Relaxed structures: P21/m ZrSe3(001) on Fm-3m BaO(100)

3 cells of ZrSe3(001) on 4 of BaO(100), with [100] along [001]; the film is strained by +1.8% and −2.2% in the plane and +0.9% along its normal. The learned potential PET-MAD placed the film on the substrate, for up to three pairs of terminations. DFT then relaxed up to 6 Å on each side of the interface, with the rest of the substrate held and the rest of the film rigid, and the same atoms of each slab alone.

The interface (28 Ba, 28 O, 54 Se and 18 Zr atoms), relaxed in r2SCAN+rVV10:
128
Lattice="3.9007 3.9007 0 -7.8013 7.8013 0 0 0 60.48" pbc="T T F"
Ba -0.001 3.9 7.637
Ba 3.9 3.899 7.637
Ba -3.901 7.8 7.637
Ba -0.001 7.8 7.637
O -1.955 5.843 7.775
O 1.946 5.843 7.775
O -5.856 9.743 7.775
O -1.955 9.743 7.775
O -0.007 3.905 10.309
O 3.893 3.905 10.309
O -3.908 7.806 10.309
O -0.007 7.806 10.309
Ba -1.947 1.954 10.367
Ba 1.953 1.954 10.367
Ba -5.848 5.855 10.367
Ba -1.947 5.855 10.367
Ba 0 0 13.147
O -1.95 1.95 13.147
O 1.95 1.95 13.147
Ba -3.901 3.901 13.147
Ba 0 3.901 13.147
O -5.851 5.851 13.147
O -1.95 5.851 13.147
Ba -3.901 7.801 13.147
O 0 0 15.905
Ba -1.95 1.95 15.905
Ba 1.95 1.95 15.905
O -3.901 3.901 15.905
O 0 3.901 15.905
Ba -5.851 5.851 15.905
Ba -1.95 5.851 15.905
O -3.901 7.801 15.905
Ba 0 0 18.664
O -1.95 1.95 18.664
O 1.95 1.95 18.664
Ba -3.901 3.901 18.664
Ba 0 3.901 18.664
O -5.851 5.851 18.664
O -1.95 5.851 18.664
Ba -3.901 7.801 18.664
Ba -1.945 1.95 21.434
O -7.796 7.801 21.449
Ba -5.835 9.74 21.44
O -3.895 3.9 21.484
O 0.003 3.903 21.468
Ba -5.845 5.849 21.463
Ba -1.958 5.863 21.46
O -3.896 7.802 21.491
O -1.939 1.948 23.978
O -1.939 5.848 24.006
O -5.842 5.854 23.997
O -5.843 9.753 23.973
Ba -3.883 3.889 24.243
Ba 0.014 3.893 24.197
Ba -7.796 7.802 24.236
Ba -3.905 7.81 24.294
Se -1.435 3.112 27.43
Se 0.798 5.351 27.43
Se -4.031 5.712 27.438
Se -1.803 7.947 27.439
Se -6.516 8.412 27.501
Se -4.501 10.43 27.503
Zr -0.929 0.941 29.051
Zr -3.562 3.575 29.118
Zr -6.199 6.213 29.07
Se 0.982 2.928 30.036
Se -1.614 5.525 30.023
Se -4.21 8.121 30.041
Se -2.25 2.264 31.077
Se -4.872 4.886 31.082
Se -7.467 7.481 31.099
Zr -0.314 4.224 32.028
Zr -2.914 6.824 32.028
Zr -5.515 9.425 32.028
Se 0.208 2.07 33.719
Se 1.792 3.812 33.665
Se -2.392 4.67 33.719
Se -0.809 6.412 33.665
Se -4.993 7.271 33.719
Se -3.409 9.012 33.665
Se 1.522 6.149 36.945
Se -1.079 8.749 36.945
Se -3.679 11.35 36.945
Se -0.05 4.399 37
Se -2.651 6.999 37
Se -5.251 9.6 37
Zr 2.055 3.988 38.64
Zr -0.546 6.588 38.64
Zr -3.146 9.189 38.64
Se 0.099 2.035 39.575
Se -2.502 4.636 39.575
Se -5.102 7.236 39.575
Se 0.754 5.29 40.638
Se -1.847 7.89 40.638
Se -4.447 10.491 40.638
Zr -1.202 3.336 41.577
Zr -3.803 5.936 41.577
Zr -6.403 8.537 41.577
Se 0.903 2.923 43.213
Se -1.697 5.524 43.213
Se -4.298 8.124 43.213
Se -0.68 1.181 43.268
Se -3.28 3.782 43.268
Se -5.881 6.382 43.268
Se -0.939 3.51 46.548
Se 0.633 5.26 46.494
Se -3.539 6.111 46.548
Se -1.967 7.861 46.494
Se -6.139 8.711 46.548
Se -4.568 10.461 46.494
Zr 1.166 3.1 48.189
Zr -1.434 5.7 48.189
Zr -4.035 8.3 48.189
Se -0.789 1.148 49.13
Se -3.389 3.749 49.13
Se -5.99 6.349 49.13
Se -0.137 4.399 50.178
Se -2.737 7 50.178
Se -5.338 9.6 50.178
Zr -2.096 2.444 51.13
Zr -4.697 5.044 51.13
Zr -7.297 7.644 51.13
Se 0.031 1.985 52.774
Se 2.29 4.213 52.8
Se -2.569 4.585 52.774
Se -0.311 6.814 52.8
Se -5.169 7.186 52.774
Se -2.911 9.414 52.8

The strained slab of P21/m ZrSe3(001) alone (54 Se and 18 Zr atoms), relaxed in r2SCAN+rVV10:
72
Lattice="3.9007 3.9007 0 -7.8013 7.8013 0 0 0 38.4" pbc="T T F"
Se -1.417 3.098 6.536
Se 0.818 5.336 6.53
Se -4.018 5.698 6.536
Se -1.782 7.937 6.529
Se -6.617 8.3 6.538
Se -4.382 10.538 6.529
Zr -0.951 0.965 8.186
Zr -3.551 3.566 8.186
Zr -6.152 6.166 8.186
Se 0.999 2.914 9.119
Se -1.602 5.515 9.119
Se -4.202 8.115 9.119
Se -2.25 2.266 10.19
Se -4.851 4.866 10.19
Se -7.451 7.467 10.19
Zr -0.302 4.214 11.12
Zr -2.903 6.814 11.12
Zr -5.503 9.415 11.12
Se 0.22 2.06 12.811
Se 1.804 3.801 12.757
Se -2.38 4.66 12.811
Se -0.797 6.402 12.757
Se -4.981 7.261 12.811
Se -3.397 9.002 12.757
Se 1.534 6.138 16.037
Se -1.067 8.739 16.037
Se -3.667 11.339 16.037
Se -0.038 4.388 16.092
Se -2.639 6.989 16.092
Se -5.239 9.589 16.092
Zr 2.067 3.978 17.732
Zr -0.534 6.578 17.732
Zr -3.134 9.179 17.732
Se 0.111 2.025 18.667
Se -2.49 4.626 18.667
Se -5.09 7.226 18.667
Se 0.765 5.28 19.73
Se -1.835 7.88 19.73
Se -4.436 10.48 19.73
Zr -1.19 3.326 20.669
Zr -3.791 5.926 20.669
Zr -6.391 8.527 20.669
Se 0.915 2.913 22.305
Se -1.685 5.514 22.305
Se -4.286 8.114 22.305
Se -0.668 1.171 22.36
Se -3.268 3.772 22.36
Se -5.869 6.372 22.36
Se -0.927 3.5 25.641
Se 0.645 5.25 25.586
Se -3.527 6.101 25.641
Se -1.955 7.851 25.586
Se -6.128 8.701 25.641
Se -4.556 10.451 25.586
Zr 1.178 3.09 27.281
Zr -1.422 5.69 27.281
Zr -4.023 8.29 27.281
Se -0.777 1.138 28.222
Se -3.377 3.739 28.222
Se -5.978 6.339 28.222
Se -0.125 4.389 29.27
Se -2.725 6.99 29.27
Se -5.326 9.59 29.27
Zr -2.085 2.433 30.222
Zr -4.685 5.034 30.222
Zr -7.285 7.634 30.222
Se 0.043 1.975 31.866
Se 2.301 4.203 31.892
Se -2.557 4.575 31.866
Se -0.299 6.804 31.892
Se -5.157 7.176 31.866
Se -2.899 9.404 31.892
